Relaxed structures: amorphous Hf90Al10 oxynitride with 16% N

A learned potential made each cell by melting and quenching, and DFT then relaxed it at 0 K.

A cell of the glass, with its volume free (Al4Hf31N10O53), relaxed in r2SCAN+rVV10:
98
Lattice="10.5697 0 0 0 10.5697 0 0 0 10.5697" pbc="T T T"
Hf 9.892 6.644 0.122
O 0.469 3.053 0.278
Hf 2.124 9.892 0.357
O 8.29 2.319 0.612
O 4.151 7 0.725
N 4.966 1.869 0.78
O 3.068 4.186 0.829
O 4.407 9.504 0.869
O 1.029 5.644 1.133
O 9.167 4.892 1.331
Al 0.154 4.112 1.63
O 6.842 0.092 1.669
N 6.583 4.277 1.689
O 6.607 7.693 1.787
Al 5.076 0.221 1.929
O 2.497 0.94 1.889
Hf 2.905 5.966 1.941
O 2.112 8.543 1.937
Hf 6.879 2.317 2.038
O 9.339 7.481 1.98
Al 4.887 8.074 2.05
Hf 3.627 2.74 2.106
O 9.959 9.987 2.305
Hf 8.047 9.224 2.375
Hf 7.676 5.942 2.544
N 0.716 3.172 3.053
Hf 0.427 8.457 3.064
O 5.119 1.583 3.261
O 3.723 4.511 3.288
O 4.123 7.007 3.28
O 4.861 9.442 3.38
Hf 1.312 1.17 3.579
O 8.142 2.429 3.586
O 1.627 6.713 3.674
O 7.715 7.664 3.981
O 9.295 5.382 4.136
O 7.75 10.135 4.082
O 6.647 5.363 4.156
N 1.524 9.776 4.335
Hf 9.755 3.411 4.371
Hf 3.164 8.453 4.62
O 2.795 1.971 4.678
O 10.185 1.237 4.774
Hf 4.865 5.493 4.771
O 10.038 8.38 4.968
Hf 6.391 8.778 5.167
Hf 4.725 1.116 5.306
Hf 7.896 1.172 5.274
Hf 1.47 5.768 5.424
O 4.917 7.399 5.52
O 6.229 2.464 5.631
Hf 8.803 6.859 5.596
O 0.654 3.859 5.855
O 3.765 9.858 5.907
Hf 0.063 10.107 5.97
N 6.29 0.015 6.071
O 8.709 3.064 6.176
O 3.103 4.772 6.196
O 2.308 7.458 6.259
O 5.579 4.778 6.561
O 8.863 0.184 6.75
N 10.561 6.311 6.671
N 7.581 8.199 6.721
O 1.47 0.85 6.844
Hf 2.227 2.752 6.852
O 3.924 1.555 7.119
O 8.078 5.496 7.208
Hf 7 3.475 7.288
Hf 9.935 4.426 7.578
Hf 2.942 10.265 7.75
O 0.647 9.259 7.782
Hf 7.097 10.282 8.013
Hf 4.31 5.121 8.073
Hf 1.136 7.242 8.247
O 6.498 1.674 8.316
O 0.738 3.007 8.3
Hf 7.448 7.111 8.45
O 4.961 10.122 8.53
N 3.308 3.411 8.645
O 5.396 6.781 8.632
N 8.618 3.365 8.812
O 2.653 6.014 8.836
O 9.296 7.894 9.033
O 5.897 4.08 9.088
O 2.861 8.706 9.125
N 0.152 5.533 9.174
O 8.784 0.091 9.254
Hf 4.65 1.885 9.279
Al 10.15 9.479 9.325
O 6.803 8.783 9.457
O 2.968 0.722 9.553
Hf 4.823 8.378 9.715
Hf 9.684 1.89 9.799
Hf 1.742 4.259 9.753
O 0.485 0.228 10.198
O 7.887 6.153 10.245
O 0.686 8.248 10.279
Hf 7.509 4.2 10.407

A cell of the glass, with its volume free (Al3Hf33N11O54), relaxed in r2SCAN+rVV10:
101
Lattice="10.8611 0 0 0 10.8611 0 0 0 10.8611" pbc="T T T"
O 7.113 5.563 0.048
O 0.043 0.526 0.156
O 3.237 10.78 0.434
Hf 10.642 4.07 0.512
Hf 1.928 1.51 0.585
O 10.291 6.119 0.62
O 3.538 6.62 0.629
Hf 1.461 6.791 0.592
Hf 6.259 7.4 0.642
O 8.707 3.784 0.833
Hf 9.345 7.902 0.752
Hf 5.107 10.852 1.054
O 8.365 1.202 1.182
Hf 4.36 3.875 1.362
O 1.364 4.885 1.519
N 6.232 3.073 1.684
O 0.306 2.506 1.825
O 5.462 5.721 1.811
N 7.927 7.064 1.941
Hf 10.116 0.417 1.964
Hf 7.352 4.874 2.024
O 9.905 9.245 2.216
N 2.978 2.273 2.396
O 5.369 8.284 2.387
O 2.04 7.735 2.462
O 6.518 0.301 2.569
Al 7.509 1.81 2.741
Hf 3.912 6.808 2.748
O 1.114 10.756 2.671
O 3.422 4.858 2.873
O 4.118 10.534 2.938
Hf 1.695 3.733 3.203
O 9.08 1.066 3.626
O 8.039 3.32 3.695
O 10.405 7.001 3.674
Hf 0.66 8.713 3.669
Hf 2.662 0.704 3.76
Hf 5.815 9.756 3.829
O 7.011 5.739 3.892
Hf 8.438 7.2 3.96
O 10.722 4.239 4.229
O 7.541 8.883 4.462
O 1.013 1.969 4.638
Hf 9.74 2.521 4.833
O 4.108 6.783 4.776
O 1.919 9.856 4.92
O 2.503 4.261 5.091
O 6.56 0.285 5.222
O 1.474 7.352 5.205
O 10.149 9.449 5.233
O 5.379 3.785 5.304
O 4.572 9.468 5.391
Hf 7.199 4.607 5.498
O 3.518 1.297 5.586
Hf 0.092 5.831 5.581
N 8.889 6.048 5.699
Hf 4.162 5.144 6.075
Hf 3.075 8.258 6.056
Hf 8.225 10.033 6.058
O 8.471 3.23 6.277
O 9.407 0.898 6.408
Hf 2.213 2.703 6.365
Hf 0.579 10.462 6.476
Hf 5.068 0.155 6.656
O 0.634 4.328 6.956
O 6.065 5.547 6.984
O 0.91 1.45 7.239
Al 8.92 6.928 7.322
N 7.95 8.468 7.337
O 3.498 6.753 7.354
O 10.706 7.131 7.359
N 2.091 9.401 7.52
N 6.955 0.104 7.734
Hf 7.887 1.893 7.709
N 3.225 3.891 7.779
O 4.809 9.42 7.955
O 4.149 1.068 8.207
O 10.573 10.019 8.279
Al 1.364 4.398 8.598
O 8.552 5.781 8.566
Hf 0.862 8.189 8.72
N 6.631 3.175 8.81
Hf 6.697 9.106 8.773
Hf 6.736 5.327 8.959
Hf 0.003 1.17 9.106
Hf 4.516 2.84 9.097
Hf 3.318 10.151 9.237
O 8.886 1.721 9.379
Hf 3.656 6.4 9.388
O 5.704 7.166 9.373
O 1.932 0.71 9.468
N 1.595 6.002 9.489
N 0.6 3.127 9.771
O 2.752 8.292 9.78
O 4.721 4.731 10.04
O 7.879 8.459 10.419
O 5.689 1.329 10.562
O 3.364 2.774 10.745
O 0.293 8.344 10.656
O 5.513 9.366 10.707
Hf 7.398 2.433 10.772

A cell of the glass, with its volume free (Al4Hf32N10O55), relaxed in r2SCAN+rVV10:
101
Lattice="10.7962 0 0 0 10.7962 0 0 0 10.7962" pbc="T T T"
O 5.443 2.159 0.013
O 7.142 6.045 0.403
O 8.475 8.195 0.458
O 0.52 9.042 0.73
O 6.276 10.482 0.657
N 8.165 2.6 0.869
O 5.742 8.034 0.938
Hf 9.976 3.933 1.076
Hf 5.054 6.073 1.113
Hf 4.389 9.658 1.056
O 3.033 3.441 1.366
O 2.817 8.309 1.453
O 9.327 10.644 1.462
O 5.848 4.192 1.726
O 3.781 0.661 1.843
Hf 4.911 2.389 1.991
O 0.797 4.932 2.231
Hf 7.898 7.146 2.155
O 10.394 2.423 2.317
N 8.864 5.248 2.388
Hf 8.735 1.448 2.587
O 3.644 5.978 2.59
Hf 10.678 9.561 2.68
O 6.641 2.217 3.074
O 6.411 6.105 3.077
N 9.769 7.794 3.121
Hf 2.523 4.38 3.223
N 4.424 9.293 3.197
Hf 7.262 4.297 3.427
Hf 2.933 7.907 3.39
O 7.257 8.578 3.552
Hf 10.486 5.933 3.697
Hf 3.321 0.261 3.817
O 3.7 2.517 3.78
N 1.667 9.654 3.78
O 1.699 6.382 4.291
N 9.677 10.451 4.27
O 8.846 2.164 4.519
O 1.278 3.511 4.629
Hf 5.652 8.88 4.733
O 9.422 4.593 4.789
O 4.269 7.404 5.041
Hf 8.82 8.585 4.98
O 4.907 0.09 5.071
O 3.429 4.64 5.293
O 2.174 0.997 5.378
O 6.991 4.428 5.467
Al 8.615 0.746 5.647
O 9.968 6.893 5.578
Hf 10.445 2.986 5.654
Hf 0.673 10.384 5.744
O 7.415 10.065 5.786
Hf 2.973 2.803 5.997
O 7.333 7.34 6.014
Hf 2.835 6.374 6.103
Hf 8.611 5.573 6.435
O 2.034 8.367 6.385
O 7.245 1.663 6.541
O 10.022 9.148 6.538
N 10.238 1.133 6.566
Hf 5.847 0.204 6.868
O 5.156 8.993 7.018
Hf 6.558 3.468 7.236
O 1.343 2.992 7.271
O 9.685 3.924 7.291
O 1.3 5.889 7.328
N 4.6 2.969 7.423
O 3.806 0.473 7.514
Hf 6.057 7.112 7.582
Hf 0.29 7.807 7.568
O 4.152 6.329 7.773
N 1.22 10.339 7.938
O 9.734 6.251 8.04
N 7.161 5.427 8.05
Hf 3.069 9.452 8.07
Hf 0.535 1.338 8.393
Hf 0.299 4.71 8.715
O 5.958 0.536 8.83
O 1.893 7.952 8.942
O 7.238 2.784 9.022
Hf 4.315 1.71 9.062
O 6.834 7.879 9.198
O 9.964 8.271 9.201
Al 3.766 5.47 9.283
O 2.398 4.427 9.354
O 9.871 0.949 9.663
O 2.431 1.72 9.741
Hf 8.558 6.678 9.677
O 7.973 10.095 9.687
O 3.774 9.776 9.926
O 8.982 4.712 10.132
O 5.127 4.812 10.138
Hf 7.365 1.115 10.252
O 0.403 3.275 10.298
O 0.299 6.033 10.361
Hf 9.845 9.878 10.363
Al 2.142 3.217 10.639
Hf 7.021 4.059 10.593
O 3.466 6.563 10.629
Al 6.929 8.977 10.639
Hf 1.62 7.462 10.784

A cell of the glass, with its volume free (Al4Hf32N10O55), relaxed in r2SCAN+rVV10:
101
Lattice="10.743 0 0 0 10.743 0 0 0 10.743" pbc="T T T"
N 5.528 0.925 0.25
O 1.361 3.575 0.166
O 9.142 8.494 0.198
O 8.269 0.398 0.263
O 9.237 3.724 0.394
Hf 10.679 7.116 0.402
Al 2.511 4.719 0.858
Hf 10.15 10.173 0.851
O 6.523 5.309 1.06
O 0.269 1.2 1.222
O 2.733 1.837 1.34
Hf 2.695 7.92 1.275
O 1.535 6.157 1.359
O 0.81 8.79 1.432
O 6.516 9.517 1.356
Hf 4.047 0.39 1.635
O 7.416 2.63 1.715
O 9.216 6.479 1.763
O 4.645 6.809 1.841
Hf 8.354 4.677 1.914
Hf 7.937 8.252 1.911
Hf 7.211 0.674 2.288
N 3.487 4.337 2.333
O 3.726 9.256 2.348
N 8.878 9.896 2.617
Hf 5.387 4.849 2.836
Hf 1.343 1.872 2.875
O 5.418 0.626 3.141
O 9.346 3.824 3.473
O 1.122 3.703 3.618
O 7.278 5.094 3.575
O 2.576 7.251 3.644
Hf 4.705 7.914 3.613
O 6.819 7.924 3.618
N 2.804 0.929 3.924
O 5.79 3.101 4.035
Hf 2.678 5.049 4.038
O 0.123 0.779 4.132
O 8.084 1.324 4.116
Al 9.29 10.691 4.268
Al 10.595 4.472 4.536
N 4.624 5.977 4.484
Hf 7.668 3.412 4.733
Hf 4.554 1.629 4.855
O 3.412 3.542 5.236
O 0.92 5.795 5.168
Al 7.74 7.945 5.173
O 3.874 8.948 5.176
O 9.073 6.833 5.362
O 8.342 9.609 5.36
Hf 2.155 7.814 5.63
O 0.901 9.291 5.558
Hf 1.675 0.479 5.654
N 5.779 0.266 5.967
O 9.673 4.141 6.005
O 6.648 4.705 6.098
O 1.087 2.347 6.249
N 6.355 7.634 6.411
O 3.372 1.261 6.534
Hf 5.079 5.928 6.498
O 7.861 2.423 6.596
Hf 7.605 0.335 6.788
Hf 5.094 9.279 6.824
N 9.82 0.399 6.891
Hf 10.054 6.152 6.909
Hf 10.043 2.372 7.199
Hf 2.793 3.214 7.153
O 3.296 5.24 7.241
O 0.971 7.353 7.284
O 5.076 3.105 7.519
N 3.568 7.82 7.545
O 1.884 10.223 7.729
O 9.335 8.003 7.825
Hf 10.687 9.547 7.789
Hf 7.033 3.985 7.934
O 1.074 4.41 7.898
O 8.39 5.598 7.985
O 7.087 9.467 8.071
Hf 7.441 7.399 8.25
O 5.912 5.824 8.568
Hf 2.075 6.198 8.623
O 4.767 10.295 8.73
O 7.057 1.057 8.785
O 8.811 3.182 8.775
Hf 4.998 1.726 9.015
O 0.31 2.125 8.951
O 3.055 2.247 9.097
Hf 3.019 9.203 9.086
N 0.021 6.024 9.484
Hf 10.599 4.038 9.688
O 0.117 10.303 9.68
O 6.236 3.328 9.756
O 1.743 7.855 9.993
O 6.726 7.82 10.111
Hf 6.561 10.065 10.078
O 3.39 5.497 10.211
Hf 1.621 1.413 10.327
Hf 7.802 2.316 10.454
Hf 5.264 6.411 10.544
O 4.177 8.146 10.522
O 2.768 10.468 10.724

A cell of the glass, with its volume free (Al3Hf33N11O54), relaxed in r2SCAN+rVV10:
101
Lattice="10.8491 0 0 0 10.8491 0 0 0 10.8491" pbc="T T T"
O 4.134 6.875 0.06
O 6.089 2.67 0.264
O 3.769 4.146 0.33
O 0.695 4.04 0.358
O 2.976 9.376 0.386
O 2.846 1.705 0.661
N 0.538 7.129 0.709
Hf 9.491 0.549 0.762
N 6.651 8.507 0.78
Hf 7.915 3.655 0.852
O 6.464 5.203 0.923
Hf 1.869 10.827 1.101
O 9.146 5.242 1.443
O 10.839 9.956 1.482
Hf 6.235 10.482 1.692
O 9.81 2.37 1.76
Hf 7.48 6.858 1.766
Hf 4.036 2.93 1.879
N 8.14 0.192 2.3
Hf 10.678 8.046 2.337
O 4.919 1.15 2.437
Hf 0.426 3.993 2.408
O 7.465 3.158 2.787
O 2.244 0.045 3.008
N 2.313 3.449 2.968
N 8.756 8.014 3.023
N 5.213 9.454 3.06
O 0.372 5.838 3.232
O 4.849 3.865 3.552
N 6.44 6.414 3.635
Hf 8.921 1.894 3.669
N 0.922 8.485 3.932
Hf 4.091 0.086 3.998
O 10.49 3.15 4.09
O 10.197 0.3 4.229
Hf 6.72 4.391 4.201
Hf 8.451 9.861 4.167
O 8.585 5.271 4.338
O 3.259 6.279 4.291
Hf 5.054 7.847 4.329
Hf 3.183 4.239 4.677
Hf 1.328 6.727 4.743
Hf 1.092 10.328 4.796
O 7.689 0.7 4.91
O 3.346 9.179 4.947
Hf 8.25 7.157 5.014
N 6.871 8.798 5.125
O 8.267 3.002 5.31
O 2.543 0.805 5.363
O 5.156 1.069 5.483
Hf 9.907 4.449 5.543
O 1.201 4.66 5.699
O 9.441 8.902 5.724
O 10.189 6.535 5.796
O 6.07 3.861 6.063
Hf 6.846 1.817 6.338
O 3.493 3.055 6.287
O 4.844 7.691 6.403
O 3.603 5.461 6.792
N 1.189 9.751 6.832
O 7.472 6.794 6.899
O 1.586 7.104 6.869
Hf 3.088 8.614 6.947
Hf 3.631 1.155 6.996
Hf 6.28 8.921 7.066
Hf 10.515 8.082 7.309
O 4.479 10.136 7.343
O 9.095 4.38 7.373
Hf 4.834 4.187 7.631
O 7.062 0.03 7.665
Hf 1.826 5.069 7.668
N 9.96 0.868 8.064
O 5.155 2.1 8.136
O 7.567 2.485 8.138
O 8.791 8.805 8.311
Al 8.65 10.544 8.37
Hf 8.024 5.828 8.547
O 10.03 6.463 8.531
O 2.378 1.287 8.637
O 0.593 3.522 8.564
Hf 0.836 10.833 8.588
Hf 9.489 2.805 8.69
O 3.16 3.952 8.778
O 3.463 8.288 8.878
O 6.346 8.289 9.022
O 5.923 5.183 9.09
O 0.7 8.917 9.284
O 1.51 5.982 9.424
Hf 6.445 1.47 9.622
O 8.802 4.391 9.902
Hf 2.05 2.951 10.085
Al 7.815 8.574 10.056
O 8.338 10.336 10.192
Hf 2.034 7.679 10.314
O 8.462 1.975 10.436
O 8.411 6.927 10.382
Hf 4.893 8.699 10.38
Hf 10.439 5.748 10.48
O 0.547 0.943 10.581
O 5.496 10.75 10.556
Al 5.016 5.335 10.712

A cell of the glass, with its volume free (Al4Hf32N10O55), relaxed in r2SCAN+rVV10:
101
Lattice="10.7768 0 0 0 10.7768 0 0 0 10.7768" pbc="T T T"
Hf 9.476 3.604 0.092
O 7.758 8.662 0.166
O 10.307 8.848 0.201
Hf 7.593 6.593 0.367
O 5.187 2.583 0.455
O 5.962 0.146 0.723
O 7.612 3.111 0.83
Hf 2.503 5.876 0.855
O 8.48 0.58 0.995
O 3.049 0.95 1.02
O 9.15 5.437 1.133
N 2.399 3.712 1.235
O 6.147 5.73 1.43
Hf 2.786 9.49 1.512
O 0.721 10.603 1.474
N 1.658 7.802 1.631
Hf 1.031 1.959 1.748
Hf 7.406 9.826 1.769
O 4.581 8.631 1.86
Al 0.015 8.827 1.999
O 10.2 3.195 2.079
Hf 4.736 0.948 2.186
Hf 6.28 3.852 2.17
O 7.289 7.751 2.481
N 3.408 6.069 2.777
O 10.245 7.148 2.844
O 9.201 9.411 2.833
Hf 5.257 7.036 2.894
O 4.772 2.754 3.031
Hf 9.889 4.969 3.07
O 3.428 10.581 3.313
O 6.232 10.666 3.272
Hf 3.059 4.072 3.396
N 7.726 3.459 3.528
O 2.105 2.206 3.593
N 1.129 5.091 3.622
Hf 1.65 7.105 3.595
Al 8.674 7.588 3.582
O 0.956 9.239 3.731
O 10.672 0.993 3.862
O 5.627 5.108 3.935
O 8.493 5.907 4.255
Hf 9.004 2.2 4.406
Hf 1.955 0.419 4.529
O 5.649 8.003 4.685
O 10.217 3.68 4.839
Hf 9.906 10.076 4.755
N 8.274 0.434 5.217
Hf 7.032 4.581 5.238
O 2.88 7.677 5.216
O 8.746 8.399 5.181
Hf 6.365 10.075 5.234
O 0.332 6.907 5.425
O 2.97 4.267 5.474
Hf 0.914 4.771 5.723
Al 4.453 7.883 6.005
O 5.829 1.036 6.125
N 0.749 10.244 6.13
O 2.828 0.973 6.28
O 8.095 2.977 6.305
O 4.586 9.613 6.312
O 7.415 6.169 6.405
Hf 1.384 8.314 6.512
Hf 9.265 7.022 6.643
O 9.893 5.159 6.883
O 5.74 4.364 7.035
O 7.247 9.821 7.114
O 0.899 3.076 7.162
Hf 7.75 1.053 7.293
Hf 3.757 4.858 7.266
O 1.809 5.764 7.329
O 9.855 1.322 7.409
N 4.627 6.782 7.506
Hf 4.49 0.453 7.594
Hf 1.17 0.985 7.638
Hf 9.712 3.343 7.731
O 10.69 7.899 7.88
O 2.52 8.455 8.072
Hf 6.564 5.975 8.177
O 8.128 7.516 8.277
O 6.037 1.463 8.595
O 2.98 1.237 8.825
Al 1.388 5.018 8.896
O 5.171 9.68 8.908
Hf 7.148 9.109 9.007
O 0.562 10.366 9.02
N 3.053 4.177 9.074
O 8.451 2.654 9.221
O 8.211 0.081 9.289
O 10.562 4.373 9.318
Hf 4.137 7.95 9.289
Hf 0.941 8.378 9.63
O 7.635 5.208 9.696
O 6.116 7.355 9.695
O 1.27 6.395 10.018
Hf 6.973 1.598 10.419
Hf 3.322 2.64 10.397
O 2.766 9.125 10.35
Hf 10.099 0.17 10.535
N 0.164 2.008 10.639
O 3.972 6.506 10.636
